Relaxed structures from a DFT study of the aqueous equilibrium [Ni(H2O)6]²⁺ + C3H6NO3⁻ ⇌ [Ni(C3H6NO3)(H2O)4]⁺ + 2 H2O; ligand, in any protonation state: L-serinate

They can include metastable forms and fragments. Learned potentials proposed many of the starting structures.

A dissolved species (3 C, 14 H, 1 N, 1 Ni and 7 O atoms, charge +1, triplet), relaxed in B3LYP-D4 in a continuum of water:
26
pbc="F F F"
Ni -0.171 -1.125 0.018
N 0.483 0.555 1.042
C -0.324 1.736 0.654
C 0.444 2.699 -0.245
O 0.684 2.095 -1.52
C -1.646 1.306 -0.025
O -1.752 0.086 -0.389
O -2.525 2.169 -0.194
H 0.36 0.366 2.038
H 1.481 0.737 0.911
H -0.601 2.311 1.55
H 1.4 2.962 0.24
H -0.15 3.617 -0.371
O -0.939 -2.785 -1.046
O 0.799 -0.572 -1.765
O -1.209 -1.903 1.704
O 1.459 -2.344 0.589
H 1.239 2.679 -2.057
H -1.754 -3.143 -0.658
H -1.167 -2.576 -1.967
H 0.865 0.417 -1.769
H 1.711 -0.9 -1.809
H -1.915 -1.308 2.003
H -0.646 -2.042 2.483
H 1.552 -3.133 0.031
H 2.324 -1.904 0.552

A dissolved species (3 C, 16 H, 1 N, 1 Ni and 8 O atoms, charge +1, triplet), relaxed in B3LYP-D4 in a continuum of water:
29
pbc="F F F"
Ni -0.684 0.855 0.45
N -0.277 -0.418 -1.167
C 0.673 -1.551 -1.17
C 2.076 -1.092 -0.73
O 2.463 0.142 -1.333
C 0.22 -2.714 -0.262
O 0.702 -3.838 -0.512
O -0.572 -2.456 0.702
H 0.01 0.225 -1.91
H -1.191 -0.767 -1.47
H 0.747 -1.952 -2.194
H 2.097 -0.908 0.351
H 2.801 -1.885 -0.965
O -1.246 2.193 1.982
O -1.864 2.061 -0.823
O 0.983 2.025 -0.042
O 0.354 -0.219 1.936
O -2.355 -0.383 0.816
H 2.555 0.038 -2.294
H -1.592 3.03 1.632
H -0.529 2.446 2.587
H -1.354 2.513 -1.516
H -2.57 1.587 -1.291
H 1.474 2.347 0.731
H 1.623 1.471 -0.556
H -0.008 -0.047 2.82
H 0.104 -1.15 1.72
H -2.728 -0.286 1.706
H -1.91 -1.268 0.802

A dissolved species (3 C, 12 H, 1 N, 1 Ni and 6 O atoms, charge +1, triplet), relaxed in B3LYP-D4 in a continuum of water:
23
pbc="F F F"
Ni -0.244 -0.07 0.771
N 0.98 1.059 -0.468
C 0.332 0.734 -1.755
C 0.538 -0.761 -2.001
O 0.008 -1.457 -0.853
C -1.179 1.025 -1.611
O -1.662 0.792 -0.447
O -1.831 1.411 -2.593
H 1.971 0.805 -0.485
H 0.93 2.062 -0.274
H 0.741 1.3 -2.604
H 0.012 -1.085 -2.911
H 1.612 -0.977 -2.102
O -0.562 1.346 2.285
O -1.596 -1.37 1.709
O 1.267 -0.927 1.945
H 0.525 -2.257 -0.672
H -0.955 2.168 1.947
H 0.252 1.621 2.739
H -2.344 -1.614 1.14
H -1.997 -0.994 2.51
H 1.071 -1.837 2.222
H 2.133 -0.974 1.507

A dissolved species (3 C, 14 H, 1 N, 1 Ni and 7 O atoms, charge +1, triplet), relaxed in B3LYP-D4 in a continuum of water:
26
pbc="F F F"
Ni 0.579 0.859 -0.382
N -0.491 0.059 1.204
C -0.39 -1.419 1.197
C -1.696 -2.087 0.78
O -1.985 -1.778 -0.588
C 0.776 -1.895 0.298
O 1.327 -1.028 -0.463
O 1.109 -3.092 0.356
H -1.468 0.359 1.21
H -0.077 0.431 2.06
H -0.172 -1.785 2.212
H -1.597 -3.176 0.909
H -2.509 -1.727 1.431
O 2.134 1.459 0.945
O 1.732 1.455 -2.052
O -0.127 2.843 -0.247
O -1.001 0.457 -1.711
H -2.874 -2.093 -0.811
H 2.726 2.131 0.57
H 2.709 0.706 1.157
H 2.533 0.917 -2.168
H 2.046 2.373 -2.011
H -1.047 2.93 -0.545
H -0.114 3.209 0.652
H -0.676 0.26 -2.603
H -1.448 -0.371 -1.398

A dissolved species with 12 outer waters (3 C, 38 H, 1 N, 1 Ni and 19 O atoms, charge +1, triplet), relaxed in B3LYP-D4 in a continuum of water:
62
pbc="F F F"
Ni -0.007 -0.424 0.496
N 0.986 1.243 1.272
C 0.651 2.462 0.5
C 1.838 2.941 -0.344
O 2.303 1.961 -1.267
C -0.598 2.237 -0.371
O -0.994 1.034 -0.527
O -1.165 3.222 -0.881
H 0.669 1.346 2.237
H 1.998 1.106 1.319
H 0.407 3.289 1.184
H 2.669 3.178 0.338
H 1.555 3.861 -0.876
O -1.15 -1.964 -0.473
O 1.323 -0.598 -1.132
O -1.463 -0.326 2.044
O 1.105 -1.811 1.63
H 1.876 2.089 -2.161
H -1.967 -2.145 0.048
H -1.498 -1.556 -1.303
H 1.821 0.251 -1.17
H 1.987 -1.336 -1.085
H -1.831 0.593 2.178
H -1.06 -0.606 2.902
H 1.018 -2.699 1.211
H 2.07 -1.585 1.572
O 0.685 -3.954 -0.038
H 0.34 -4.841 0.14
H -0.073 -3.414 -0.361
O 1.056 2.171 -3.613
H 1.633 2.334 -4.374
H 0.719 1.245 -3.732
O 0.027 -1.302 4.106
H 0.532 -1.65 3.335
H -0.328 -2.083 4.556
O 3.732 -1.254 1.325
H 4.047 -0.465 0.81
H 4.375 -1.392 2.036
O 4.571 0.829 -0.2
H 3.819 1.225 -0.698
H 5.185 0.512 -0.88
O -3.435 -1.847 1.03
H -3.871 -2.482 1.616
H -2.828 -1.304 1.594
O -2.321 -0.331 -2.409
H -1.901 0.338 -1.814
H -3.244 -0.367 -2.078
O 3.017 -2.715 -0.954
H 2.301 -3.322 -0.672
H 3.421 -2.403 -0.117
O 0.21 -0.431 -3.667
H -0.752 -0.458 -3.504
H 0.597 -0.597 -2.776
O -2.509 2.122 2.299
H -3.135 2.204 3.034
H -3.048 2.268 1.478
O -4.587 -0.131 -0.791
H -5.537 -0.278 -0.913
H -4.3 -0.773 -0.097
O -3.833 2.484 -0.071
H -3.024 2.718 -0.571
H -4.082 1.58 -0.368

A dissolved species with 12 outer waters (3 C, 36 H, 1 N, 1 Ni and 18 O atoms, charge +1, triplet), relaxed in B3LYP-D4 in a continuum of water:
59
pbc="F F F"
Ni -0.02 0.241 -0.264
N 1.157 1.418 -1.526
C 0.707 0.877 -2.821
C 1.106 -0.601 -2.862
O 0.485 -1.216 -1.732
C -0.829 0.956 -2.855
O -1.404 0.864 -1.716
O -1.431 1.043 -3.942
H 2.169 1.316 -1.423
H 0.936 2.417 -1.445
H 1.129 1.403 -3.689
H 0.763 -1.07 -3.798
H 2.203 -0.687 -2.796
O -0.65 1.742 1.088
O -1.389 -1.132 0.552
O 1.506 -0.271 1.065
H 0.891 -2.106 -1.514
H -1.333 2.292 0.632
H 0.08 2.38 1.309
H -2.181 -1.232 -0.047
H -1.726 -0.813 1.421
H 1.222 -0.39 2.008
H 2.056 -1.07 0.872
O 1.375 -3.386 2.898
H 1.122 -2.509 3.259
H 0.655 -3.597 2.26
O 3.341 1.783 0.966
H 2.74 1.001 1.031
H 4.002 1.659 1.662
O -1.773 0.135 2.953
H -1.455 0.905 2.421
H -2.55 0.434 3.448
O 0.203 4.36 -1.003
H 0.622 4.182 -0.135
H -0.719 4.059 -0.889
O -3.859 -0.213 -3.466
H -3.043 0.31 -3.666
H -4.56 0.449 -3.37
O 3.021 -2.537 0.923
H 2.56 -2.917 1.719
H 3.964 -2.498 1.14
O -2.337 3.104 -0.56
H -3.279 3.299 -0.454
H -2.271 2.306 -1.134
O 0.699 -0.753 3.611
H 1.113 -0.259 4.333
H -0.24 -0.449 3.571
O 1.443 -3.575 -1.066
H 2.168 -3.304 -0.459
H 0.71 -3.798 -0.447
O -3.456 -1.589 -1.096
H -4.321 -1.615 -0.66
H -3.597 -1.057 -1.919
O -0.516 -3.72 0.885
H -1.285 -4.308 0.93
H -0.878 -2.805 0.778
O 1.341 3.526 1.435
H 1.448 4.033 2.253
H 2.165 2.981 1.329
